Relaxed structures: P63/mmc Sr(10-11) on Cmce CoGe2(110)

3 cells of Sr(10-11) on 3 of CoGe2(110), with [11-2-3] along [1-12]; the film is strained by +0.1% and −1.3% in the plane and +0.4% along its normal. The learned potential PET-MAD placed the film on the substrate, for up to three pairs of terminations. DFT then relaxed up to 6 Å on each side of the interface, with the rest of the substrate held and the rest of the film rigid, and the same atoms of each slab alone.

The interface (Co30Ge60Sr24), relaxed in r2SCAN+rVV10:
114
Lattice="5.5841 6.0557 0 -11.1683 6.0557 0 0 0 38.4" pbc="T T F"
Ge -6.758 5.476 7.439
Ge -1.173 5.476 7.439
Ge 4.411 5.475 7.439
Co -8.376 7.043 7.881
Co -2.791 7.043 7.881
Co 2.793 7.043 7.881
Ge -4.262 2.795 8.239
Ge -1.325 2.8 8.154
Ge 1.322 2.795 8.239
Ge -6.91 8.856 8.154
Ge -4.262 8.851 8.239
Ge -1.325 8.856 8.154
Ge -10.293 6.071 8.791
Ge -4.709 6.071 8.791
Ge 0.876 6.071 8.791
Co -8.42 4.623 8.869
Co -2.836 4.623 8.869
Co 2.749 4.623 8.869
Ge -7.482 6.611 9.941
Ge -1.898 6.611 9.941
Ge 3.687 6.611 9.941
Co -0.009 2.017 10.172
Co -5.593 8.072 10.172
Co -0.009 8.072 10.172
Ge -7 3.928 10.669
Ge -4.204 3.929 10.694
Ge -1.416 3.928 10.669
Ge 1.381 3.929 10.694
Ge -7 9.983 10.669
Ge -4.204 9.984 10.694
Co -5.589 5.817 11.25
Co -0.004 5.817 11.25
Co -5.589 11.872 11.25
Ge -9.279 7.358 11.476
Ge -3.695 7.358 11.476
Ge 1.889 7.358 11.476
Ge -0.89 1.793 12.402
Ge -6.474 7.849 12.402
Ge -0.89 7.849 12.402
Co -2.792 3.315 12.579
Co 2.792 3.315 12.579
Co -2.792 9.371 12.579
Ge -6.98 5.229 13.168
Ge -4.188 5.22 13.152
Ge -1.396 5.229 13.168
Ge 1.396 5.22 13.152
Ge 4.188 5.229 13.168
Ge -4.188 11.276 13.152
Co -8.367 7.131 13.748
Co 2.798 7.135 13.744
Co -2.79 7.133 13.751
Ge 0.906 2.594 13.939
Ge -4.686 2.591 13.951
Ge -4.685 8.647 13.957
Ge -1.889 3.079 14.87
Ge -7.47 9.126 14.879
Ge -1.893 9.126 14.878
Co -5.578 4.593 15.099
Co 0.013 4.603 15.095
Co -5.565 10.649 15.098
Ge -9.743 6.485 15.619
Ge -4.17 6.472 15.604
Ge -1.375 6.495 15.649
Ge 1.418 6.478 15.595
Ge 4.223 6.494 15.617
Ge -6.96 6.491 15.653
Co 0.042 2.369 16.194
Co -5.567 8.413 16.243
Co 0.018 8.41 16.227
Ge -3.682 3.859 16.401
Ge 1.913 3.859 16.412
Ge -3.678 9.916 16.412
Ge -6.412 4.318 17.544
Ge -0.804 4.349 17.539
Co -8.33 5.774 17.49
Co -2.73 5.759 17.482
Co 2.872 5.784 17.454
Ge -6.395 10.394 17.547
Ge 1.419 1.598 18.044
Ge -1.327 1.683 18.024
Ge -4.109 7.612 17.975
Ge 1.466 7.62 17.973
Ge -6.956 7.654 18.13
Ge -1.34 7.659 18.14
Co -2.8 3.43 18.533
Co 2.82 3.451 18.546
Co -2.8 9.471 18.552
Ge 1.174 5.147 19.081
Ge -4.437 5.153 19.086
Ge -4.427 11.203 19.073
Sr 3.93 5.885 20.43
Sr -7.29 5.445 20.496
Sr -1.686 5.47 20.519
Sr -4.996 8.57 20.721
Sr 0.76 8.587 20.768
Sr 1.35 2.644 21.018
Sr 1.083 6.038 23.976
Sr -2.329 8.479 24.019
Sr -4.568 4.951 24.218
Sr -6.291 10.302 24.169
Sr -1.154 2.502 24.412
Sr -8.409 6.715 24.519
Sr 2.059 3.805 27.291
Sr -1.663 5.823 27.291
Sr -5.386 7.842 27.291
Sr -3.645 2.048 27.793
Sr -7.368 4.067 27.793
Sr -11.091 6.086 27.793
Sr -0.641 3.238 30.541
Sr -4.363 5.257 30.541
Sr -8.086 7.275 30.541
Sr 2.986 5.52 31.001
Sr -0.736 7.539 31.001
Sr -4.459 9.557 31.001

The strained slab of P63/mmc Sr(10-11) alone (Sr24), relaxed in r2SCAN+rVV10:
24
Lattice="5.5841 6.0557 0 -11.1683 6.0557 0 0 0 24" pbc="T T F"
Sr 3.741 6.932 6.888
Sr 0.023 8.952 6.893
Sr -3.696 10.969 6.895
Sr 1.799 3.157 7.348
Sr -1.923 5.175 7.34
Sr -5.648 7.21 7.344
Sr 1.065 6.354 10.108
Sr -2.658 8.369 10.107
Sr -6.38 10.394 10.106
Sr -0.899 2.59 10.582
Sr -4.622 4.606 10.587
Sr -8.346 6.625 10.589
Sr 2.111 3.783 13.401
Sr -1.612 5.801 13.401
Sr -5.334 7.82 13.401
Sr -3.593 2.027 13.903
Sr -7.316 4.045 13.903
Sr -11.039 6.064 13.903
Sr -0.589 3.217 16.652
Sr -4.312 5.235 16.652
Sr -8.034 7.254 16.652
Sr 3.038 5.499 17.111
Sr -0.685 7.517 17.111
Sr -4.407 9.536 17.111

The interface (Co30Ge60Sr24), relaxed in r2SCAN+rVV10:
114
Lattice="5.5841 6.0557 0 -11.1683 6.0557 0 0 0 38.4" pbc="T T F"
Ge -9.716 6.308 7.364
Ge -4.132 6.308 7.364
Ge 1.453 6.308 7.364
Ge -7.248 6.633 7.95
Ge -1.664 6.633 7.95
Ge 3.921 6.633 7.95
Co 0.047 2.073 8.355
Co -5.537 8.129 8.355
Co 0.047 8.129 8.355
Ge -4.162 3.969 8.684
Ge 1.422 3.969 8.684
Ge -4.162 10.024 8.684
Ge -6.973 3.941 8.771
Ge -1.389 3.941 8.771
Ge -6.973 9.996 8.771
Co -5.581 5.832 9.455
Co 0.003 5.832 9.455
Co -5.581 11.888 9.455
Ge -9.255 7.384 9.638
Ge -3.671 7.384 9.638
Ge 1.913 7.384 9.638
Ge -0.875 1.804 10.507
Ge -6.459 7.86 10.507
Ge -0.875 7.86 10.507
Co -2.786 3.313 10.717
Co 2.799 3.313 10.717
Co -2.786 9.368 10.717
Ge -6.981 5.201 11.282
Ge -4.189 5.179 11.267
Ge -1.397 5.201 11.282
Ge 1.395 5.179 11.267
Ge 4.187 5.201 11.282
Ge -4.189 11.234 11.267
Co -8.366 7.111 11.875
Co -2.782 7.111 11.875
Co 2.802 7.111 11.875
Ge -4.696 2.597 12.085
Ge 0.889 2.597 12.085
Ge -4.696 8.653 12.085
Ge -1.907 3.075 12.975
Ge -7.491 9.131 12.975
Ge -1.907 9.131 12.975
Co -5.584 4.601 13.179
Co 0 4.601 13.179
Co -5.584 10.657 13.179
Ge -9.772 6.507 13.752
Ge -6.98 6.515 13.768
Ge -4.188 6.507 13.752
Ge -1.396 6.515 13.768
Ge 1.396 6.507 13.752
Ge 4.188 6.515 13.768
Co 0.015 2.369 14.366
Co -5.583 8.412 14.36
Co 0.021 8.411 14.354
Ge -3.691 9.942 14.531
Ge -3.675 3.907 14.597
Ge 1.92 3.887 14.569
Ge -6.543 4.268 15.314
Ge -0.835 4.367 15.514
Ge -6.418 10.416 15.471
Co -2.785 5.846 15.741
Co -8.386 5.896 15.662
Co 2.795 5.865 15.674
Ge -1.382 1.742 16.218
Ge -4.221 7.741 16.229
Ge -6.992 7.819 16.247
Ge -1.43 7.757 16.2
Ge 1.398 7.763 16.221
Ge 1.394 1.734 16.261
Co -2.84 9.666 16.766
Co -2.8 3.594 16.854
Co 2.798 3.636 16.872
Ge -4.624 11.241 17.107
Ge 0.965 5.155 17.181
Ge -7.002 5.387 17.528
Ge -4.253 5.343 17.583
Ge 3.845 5.606 17.778
Co -0.058 7.103 17.988
Co -0.007 1.069 18.121
Ge -1.821 5.625 18.091
Co -5.641 7.138 18.129
Ge -4.219 8.988 18.647
Ge -4.173 2.674 18.745
Ge -1.514 2.822 18.702
Ge -1.619 8.893 18.694
Ge 1.436 2.83 18.756
Ge -7.093 8.877 18.813
Co -5.651 4.49 19.17
Co -0.101 4.637 19.225
Co -5.713 10.778 19.168
Sr -8.565 5.776 20.06
Sr 2.679 5.145 20.623
Sr -3.22 4.692 20.859
Sr -0.42 7.37 20.978
Sr -0.114 2.093 21.237
Sr -5.4 8.223 21.273
Sr -7.137 4.073 23.851
Sr -5.513 11.604 24.104
Sr -3.377 2.037 24.235
Sr -0.046 4.584 24.468
Sr -7.835 8.198 24.592
Sr -3.759 6.506 24.711
Sr 2.929 5.542 27.406
Sr -0.794 7.56 27.406
Sr -4.517 9.579 27.406
Sr 0.947 1.767 27.908
Sr -2.776 3.786 27.908
Sr -6.499 5.804 27.908
Sr 0.229 4.976 30.657
Sr -3.494 6.994 30.657
Sr -7.217 9.013 30.657
Sr -1.728 1.202 31.116
Sr -5.451 3.221 31.116
Sr -9.174 5.239 31.116

The interface (Co30Ge60Sr24), relaxed in r2SCAN+rVV10:
114
Lattice="5.5841 6.0557 0 -11.1683 6.0557 0 0 0 38.4" pbc="T T F"
Co -8.437 7.062 7.411
Co -2.853 7.062 7.411
Co 2.732 7.062 7.411
Ge -4.313 2.824 7.757
Ge -1.416 2.848 7.768
Ge 1.271 2.824 7.757
Ge -7 8.903 7.768
Ge -4.313 8.879 7.757
Ge -1.416 8.903 7.768
Co -8.478 4.626 8.428
Co -2.894 4.626 8.428
Co 2.69 4.626 8.428
Ge -10.173 6.24 8.636
Ge -4.589 6.24 8.636
Ge 0.996 6.24 8.636
Ge -7.433 6.589 9.393
Ge -1.848 6.589 9.393
Ge 3.736 6.589 9.393
Co -0.022 2.037 9.747
Co -5.606 8.093 9.747
Co -0.022 8.093 9.747
Ge -7.017 3.961 10.223
Ge -1.433 3.961 10.223
Ge -7.017 10.016 10.223
Ge -4.207 3.914 10.264
Ge 1.377 3.914 10.264
Ge -4.207 9.97 10.264
Co -5.592 5.816 10.823
Co -0.008 5.816 10.823
Co -5.592 11.872 10.823
Ge -9.229 7.367 11.044
Ge -3.645 7.367 11.044
Ge 1.94 7.367 11.044
Ge -0.888 1.792 11.962
Ge -6.473 7.848 11.962
Ge -0.888 7.848 11.962
Co -2.79 3.334 12.144
Co 2.794 3.334 12.144
Co -2.79 9.39 12.144
Ge -6.98 5.229 12.733
Ge -4.188 5.22 12.717
Ge -1.396 5.229 12.733
Ge 1.396 5.22 12.717
Ge 4.188 5.229 12.733
Ge -4.188 11.276 12.717
Co -8.376 7.134 13.306
Co -2.792 7.134 13.306
Co 2.792 7.134 13.306
Ge -4.699 2.605 13.511
Ge 0.886 2.605 13.511
Ge -4.699 8.66 13.511
Ge -1.92 3.102 14.435
Ge -7.491 9.13 14.4
Ge -1.893 9.109 14.437
Co -5.575 4.581 14.649
Co -5.562 10.649 14.59
Co 0.003 4.615 14.664
Ge -9.759 6.501 15.172
Ge -6.97 6.476 15.211
Ge -4.164 6.474 15.206
Ge -1.383 6.509 15.222
Ge 1.422 6.518 15.222
Ge 4.199 6.542 15.206
Co -0.015 2.391 15.78
Co -5.574 8.387 15.781
Co -0.001 8.411 15.814
Ge -3.674 3.842 16.018
Ge 1.887 3.935 15.953
Ge -3.667 9.903 15.994
Ge -6.435 10.399 16.76
Ge -6.487 4.282 17.06
Ge -0.862 4.356 17.099
Co -8.359 5.787 17.057
Co -2.741 5.828 17.09
Co 2.929 5.862 17.184
Ge 1.375 1.679 17.59
Ge -1.373 1.751 17.705
Ge -6.922 7.583 17.739
Ge -4.179 7.734 17.66
Ge 1.304 7.686 17.706
Ge -1.406 7.716 17.774
Co 2.95 3.415 17.952
Co -2.858 3.478 18.259
Co -2.846 9.597 18.263
Ge -4.551 5.101 18.448
Ge -4.582 11.274 18.504
Ge 1.256 5.007 18.6
Ge 4.077 5.06 19.228
Ge -7.929 5.653 19.509
Sr -1.261 5.41 20.09
Sr 2.16 2.69 20.623
Sr -5.213 7.309 20.621
Sr 2.586 7.356 20.603
Ge -3.92 4.233 20.667
Sr -1.219 9.195 20.814
Sr -4.98 11.202 21.564
Sr -3.882 4.499 23.721
Sr -7.614 6.515 24.045
Sr -0.259 2.445 24.078
Sr -0.224 6.786 24.376
Sr 3.391 4.682 24.483
Sr -3.971 8.715 24.593
Sr -2.857 1.899 27.271
Sr -6.58 3.917 27.271
Sr -10.303 5.936 27.271
Sr 0.745 4.18 27.773
Sr -2.978 6.198 27.773
Sr -6.701 8.217 27.773
Sr 3.749 5.369 30.521
Sr 0.027 7.388 30.521
Sr -3.696 9.407 30.521
Sr -1.93 3.614 30.981
Sr -5.653 5.633 30.981
Sr -9.376 7.652 30.981
